Relaxed structures from a DFT study of acetic acid adsorbed on amorphous SiO2 with 4.1 F per nm²

They can include metastable forms and reference structures, such as a clean host or a free molecule. Learned potentials proposed many of the starting structures, and made any amorphous part.

A slab (C2F6H10O56Si29), relaxed in r2SCAN+rVV10 with the first 34 atoms held:
103
Lattice="12.0481 0 0 -0.1842 12.0409 0 0 0 31" pbc="T T F"
H 6.495 8.504 5
H 1.397 2.37 5.221
H 5.891 4.253 5.189
H 11.44 11.547 5.236
O 0.269 11.591 5.618
O 0.771 2.226 5.933
O 8.161 3.645 6.092
H 10.633 4.226 6.212
Si 6.606 3.958 6.436
Si 6.571 8.685 6.449
Si 0.771 0.764 6.654
O 7.192 10.182 6.744
H 2.94 4.14 6.884
Si 9.444 3.98 7.027
O 5.941 2.668 7.147
O 7.549 7.546 7.092
O 5.076 8.57 7.086
O 2.237 0.405 7.21
O 6.488 5.182 7.481
O 9.145 0.083 7.704
O 11.695 0.874 7.784
O 9.067 5.368 7.81
O 3.884 10.753 7.875
O 9.703 2.679 7.951
Si 7.654 6.183 7.968
Si 7.948 10.878 8
Si 3.326 0.06 8.346
Si 10.2 1.178 8.301
Si 4.285 9.267 8.312
O 8.806 9.659 8.647
O 2.967 8.441 8.835
O 6.863 11.426 9.101
O 5.329 9.28 9.562
O 2.308 11.819 9.685
Si 3.018 4.292 8.33
O 2.997 5.885 8.482
O 4.468 1.173 8.638
Si 5.374 2.508 8.671
O 4.411 3.773 8.987
O 1.826 3.565 9.15
O 7.291 6.442 9.52
Si 2.841 7.029 9.582
O 6.589 2.66 9.753
O 10.337 1.087 9.9
Si 9.177 9.462 10.219
O 1.401 6.801 10.297
O 11.694 3.314 10.491
O 10.667 9.962 10.497
Si 1.258 3.304 10.648
O 4.128 7.04 10.579
O 8.99 7.947 10.73
Si 7.098 11.485 10.71
O 9.048 3.179 10.753
Si 10.455 2.367 10.895
H 4.831 4.35 10.879
Si 4.968 8.401 10.925
Si 7.618 2.44 10.985
Si 7.651 7.067 10.959
Si 1.979 0.278 11.129
O 7.938 0.863 11.065
O 8.158 10.349 11.096
O 1.823 1.899 11.221
O 0.302 11.764 11.297
O 6.399 7.944 11.525
O 4.496 2.199 11.63
O 1.661 4.56 11.627
Si 1.16 6.109 11.749
O 5.851 11.32 11.73
O 4.7 4.423 11.842
Si 11.424 10.562 11.787
O 3.993 9.259 11.883
O 7.982 5.909 12.029
C 4.444 3.195 12.323
O 11.687 6.117 12.342
O 0.258 9.321 12.33
O 2.686 11.59 12.271
O 10.758 1.821 12.375
O 7.184 2.806 12.511
O 1.923 7.144 12.756
O 10.393 11.226 12.867
Si 3.34 10.279 12.965
Si 10.335 0.69 13.439
Si 1.143 8.454 13.373
Si 5.899 11.362 13.369
Si 8.542 5.648 13.505
F 9.231 4.23 13.562
Si 7.455 1.883 13.83
C 4.081 3.23 13.769
O 6.265 0.805 13.944
O 8.82 1.024 13.869
H 3.145 3.781 13.883
Si 11.283 6.492 13.887
O 9.685 6.705 13.94
O 2.28 9.467 13.899
F 7.088 10.453 13.854
O 4.52 10.779 13.938
H 3.969 2.221 14.153
H 4.841 3.775 14.332
O 0.051 7.804 14.394
F 7.366 5.693 14.532
F 11.253 0.846 14.704
F 11.684 5.288 14.816
F 7.368 2.825 15.078

A slab (C2F6H10O56Si29), relaxed in r2SCAN+rVV10 with the first 34 atoms held:
103
Lattice="12.0481 0 0 -0.1842 12.0409 0 0 0 31" pbc="T T F"
H 6.495 8.504 5
H 1.397 2.37 5.221
H 5.891 4.253 5.189
H 11.44 11.547 5.236
O 0.269 11.591 5.618
O 0.771 2.226 5.933
O 8.161 3.645 6.092
H 10.633 4.226 6.212
Si 6.606 3.958 6.436
Si 6.571 8.685 6.449
Si 0.771 0.764 6.654
O 7.192 10.182 6.744
H 2.94 4.14 6.884
Si 9.444 3.98 7.027
O 5.941 2.668 7.147
O 7.549 7.546 7.092
O 5.076 8.57 7.086
O 2.237 0.405 7.21
O 6.488 5.182 7.481
O 9.145 0.083 7.704
O 11.695 0.874 7.784
O 9.067 5.368 7.81
O 3.884 10.753 7.875
O 9.703 2.679 7.951
Si 7.654 6.183 7.968
Si 7.948 10.878 8
Si 3.326 0.06 8.346
Si 10.2 1.178 8.301
Si 4.285 9.267 8.312
O 8.806 9.659 8.647
O 2.967 8.441 8.835
O 6.863 11.426 9.101
O 5.329 9.28 9.562
O 2.308 11.819 9.685
Si 3.016 4.292 8.329
O 2.993 5.887 8.484
O 4.469 1.166 8.65
Si 5.364 2.517 8.672
O 4.391 3.759 8.98
O 1.802 3.576 9.134
O 7.294 6.452 9.52
Si 2.837 7.028 9.582
O 6.576 2.638 9.757
O 10.341 1.094 9.901
Si 9.174 9.465 10.22
O 1.393 6.814 10.296
O 11.69 3.326 10.509
O 10.665 9.964 10.496
Si 1.257 3.318 10.637
O 4.112 7.046 10.599
O 9.038 3.183 10.745
O 8.985 7.953 10.741
Si 7.1 11.492 10.708
Si 10.447 2.376 10.895
Si 4.96 8.409 10.923
Si 7.605 2.446 10.985
Si 7.645 7.074 10.96
Si 1.969 0.288 11.117
O 7.938 0.867 11.076
O 8.157 10.354 11.097
O 1.823 1.906 11.204
O 0.302 11.762 11.302
O 6.388 7.945 11.53
O 1.681 4.572 11.614
Si 1.163 6.114 11.745
O 5.853 11.319 11.73
O 4.499 2.273 11.788
Si 11.417 10.563 11.788
O 3.984 9.284 11.871
O 7.967 5.919 12.038
H 4.849 4.82 12.104
O 0.252 9.322 12.33
O 2.686 11.635 12.289
O 10.745 1.825 12.375
O 11.696 6.113 12.351
O 7.195 2.817 12.516
C 4.199 2.91 12.777
O 1.929 7.151 12.752
O 10.387 11.229 12.867
C 4.531 4.344 13.028
Si 3.336 10.296 12.959
Si 10.332 0.694 13.44
Si 1.144 8.459 13.369
Si 5.905 11.366 13.367
H 3.677 4.864 13.459
Si 8.551 5.665 13.507
H 3.395 1.425 13.59
F 9.239 4.247 13.563
Si 7.458 1.891 13.831
O 3.531 2.363 13.803
H 5.34 4.395 13.76
O 6.267 0.81 13.937
O 8.82 1.026 13.884
Si 11.289 6.497 13.893
O 9.693 6.726 13.93
O 2.277 9.483 13.888
F 7.08 10.446 13.862
O 4.512 10.803 13.932
O 0.063 7.807 14.398
F 7.383 5.714 14.546
F 11.26 0.846 14.698
F 11.672 5.297 14.833
F 7.36 2.835 15.077

A slab (C2F6H10O56Si29), relaxed in r2SCAN+rVV10 with the first 34 atoms held:
103
Lattice="12.0481 0 0 -0.1842 12.0409 0 0 0 31" pbc="T T F"
H 6.495 8.504 5
H 1.397 2.37 5.221
H 5.891 4.253 5.189
H 11.44 11.547 5.236
O 0.269 11.591 5.618
O 0.771 2.226 5.933
O 8.161 3.645 6.092
H 10.633 4.226 6.212
Si 6.606 3.958 6.436
Si 6.571 8.685 6.449
Si 0.771 0.764 6.654
O 7.192 10.182 6.744
H 2.94 4.14 6.884
Si 9.444 3.98 7.027
O 5.941 2.668 7.147
O 7.549 7.546 7.092
O 5.076 8.57 7.086
O 2.237 0.405 7.21
O 6.488 5.182 7.481
O 9.145 0.083 7.704
O 11.695 0.874 7.784
O 9.067 5.368 7.81
O 3.884 10.753 7.875
O 9.703 2.679 7.951
Si 7.654 6.183 7.968
Si 7.948 10.878 8
Si 3.326 0.06 8.346
Si 10.2 1.178 8.301
Si 4.285 9.267 8.312
O 8.806 9.659 8.647
O 2.967 8.441 8.835
O 6.863 11.426 9.101
O 5.329 9.28 9.562
O 2.308 11.819 9.685
Si 3.015 4.297 8.325
O 3.019 5.891 8.465
O 4.472 1.162 8.66
Si 5.358 2.515 8.659
O 4.381 3.745 8.991
O 1.801 3.571 9.116
O 7.308 6.456 9.518
Si 2.841 7.021 9.576
O 6.542 2.623 9.774
O 10.357 1.113 9.904
Si 9.182 9.486 10.225
O 1.399 6.76 10.277
O 10.656 10.034 10.52
Si 1.322 3.313 10.645
O 11.749 3.299 10.554
O 4.121 7.041 10.588
O 9.051 3.197 10.749
O 9.006 7.968 10.734
Si 7.104 11.505 10.708
Si 10.468 2.389 10.907
Si 4.968 8.4 10.923
Si 7.619 2.454 10.967
Si 7.663 7.087 10.954
Si 2.002 0.285 11.136
O 7.966 0.879 11.052
O 8.14 10.353 11.1
O 1.967 1.918 11.197
O 0.323 11.805 11.371
O 6.405 7.953 11.52
O 1.786 4.568 11.588
O 5.85 11.381 11.731
Si 1.239 6.101 11.767
Si 11.392 10.621 11.834
O 4.013 9.276 11.883
O 7.99 5.932 12.028
O 2.759 11.627 12.256
O 10.722 1.869 12.405
O 11.796 5.999 12.427
O 0.164 9.363 12.422
O 7.088 2.831 12.456
O 1.949 7.267 12.655
O 10.338 11.299 12.883
Si 3.361 10.291 12.965
H 3.756 2.702 13.178
Si 1.14 8.484 13.375
Si 5.897 11.404 13.373
Si 10.257 0.754 13.465
Si 8.562 5.712 13.506
F 9.18 4.26 13.591
Si 7.361 1.955 13.807
O 6.181 0.863 13.929
O 8.734 1.108 13.856
Si 11.336 6.452 13.929
O 9.745 6.742 13.879
O 2.265 9.523 13.884
F 7.127 10.553 13.856
O 4.546 10.765 13.945
C 3.748 3.169 14.166
H 4.565 3.881 14.242
C 2.444 3.875 14.349
O 1.412 3.014 14.423
O 2.298 5.075 14.401
O 0.132 7.744 14.424
F 7.405 5.832 14.548
H 0.61 3.539 14.581
F 11.127 0.913 14.762
H 3.861 2.37 14.898
F 11.531 5.253 14.938
F 7.253 2.919 15.034
